Relaxed structures: Fm-3m HfB12(110) on P21/c TaON(100)

2 cells of HfB12(110) on 3 of TaON(100), with [1-10] along [001]; the film is strained by +2.5% and −0.6% in the plane and −0.5% along its normal. The learned potential PET-MAD placed the film on the substrate, for up to three pairs of terminations. DFT then relaxed up to 6 Å on each side of the interface, with the rest of the substrate held and the rest of the film rigid, and the same atoms of each slab alone.

The strained slab of Fm-3m HfB12(110) alone (96 B and 8 Hf atoms), relaxed in r2SCAN+rVV10:
104
Lattice="0 5.1739 0 -15.094 0 0 0 0 22.4" pbc="T T F"
B -8.85 1.985 6.739
B -1.303 1.985 6.739
Hf -12.627 3.741 6.728
Hf -5.08 3.741 6.728
B -8.855 0.334 6.848
B -1.308 0.333 6.848
B -12.628 1.434 7.122
B -5.081 1.434 7.122
B -15.077 2.973 7.146
B -7.53 2.973 7.146
B -14.969 4.618 7.083
B -10.286 4.616 7.085
B -7.422 4.618 7.083
B -2.739 4.616 7.085
B -10.176 2.969 7.155
B -2.629 2.969 7.155
B -13.722 0.362 7.95
B -11.535 0.361 7.951
B -6.175 0.362 7.95
B -3.988 0.361 7.951
B -8.854 4.018 7.96
B -1.307 4.017 7.96
B -13.925 2.103 8.088
B -11.333 2.102 8.091
B -6.378 2.103 8.088
B -3.786 2.102 8.091
B -12.63 2.986 9.002
B -5.083 2.986 9.002
B -12.63 4.672 9.032
B -5.082 4.672 9.031
Hf -8.863 1.365 9.171
Hf -1.317 1.365 9.171
B -8.857 3.931 9.696
B -1.31 3.931 9.696
B -13.93 0.432 9.781
B -11.331 0.433 9.782
B -6.383 0.432 9.781
B -3.784 0.433 9.782
B -13.929 2.175 9.86
B -11.334 2.175 9.863
B -6.382 2.175 9.86
B -3.787 2.175 9.863
B -10.111 3.031 10.637
B -7.604 3.03 10.635
B -2.564 3.031 10.637
B -0.057 3.03 10.635
B -10.127 4.796 10.619
B -7.586 4.795 10.619
B -2.58 4.796 10.619
B -0.039 4.795 10.619
B -12.631 1.276 10.727
B -5.084 1.276 10.727
B -8.856 0.463 11.532
B -1.309 0.463 11.532
B -8.858 2.139 11.532
B -1.311 2.139 11.532
Hf -12.632 3.889 11.529
Hf -5.085 3.889 11.529
B -12.63 1.308 12.414
B -5.083 1.308 12.414
B -10.12 3.016 12.417
B -7.594 3.016 12.416
B -2.573 3.016 12.417
B -0.047 3.016 12.416
B -15.09 4.779 12.404
B -10.17 4.78 12.403
B -7.543 4.779 12.404
B -2.623 4.78 12.403
B -13.95 2.158 13.237
B -11.307 2.156 13.237
B -6.403 2.158 13.237
B -3.76 2.156 13.237
B -8.857 3.993 13.246
B -1.31 3.993 13.246
B -13.918 0.41 13.318
B -11.342 0.41 13.318
B -6.371 0.41 13.318
B -3.795 0.41 13.318
Hf -8.857 1.294 13.876
Hf -1.31 1.294 13.876
B -12.629 4.629 14.092
B -5.082 4.629 14.092
B -12.63 2.928 14.276
B -5.083 2.928 14.276
B -14.127 2.128 15.002
B -11.133 2.126 15.004
B -6.58 2.128 15.002
B -3.586 2.126 15.004
B -8.864 4.283 14.962
B -1.317 4.283 14.962
B -13.604 0.335 15.247
B -6.057 0.335 15.247
B -11.664 0.333 15.252
B -4.117 0.333 15.252
B -12.631 1.73 15.646
B -5.084 1.73 15.646
B -14.868 4.5 15.62
B -10.412 4.481 15.622
B -7.322 4.5 15.62
B -2.865 4.481 15.622
B -9.703 2.923 15.656
B -8.008 2.928 15.657
B -2.156 2.923 15.656
B -0.461 2.928 15.657
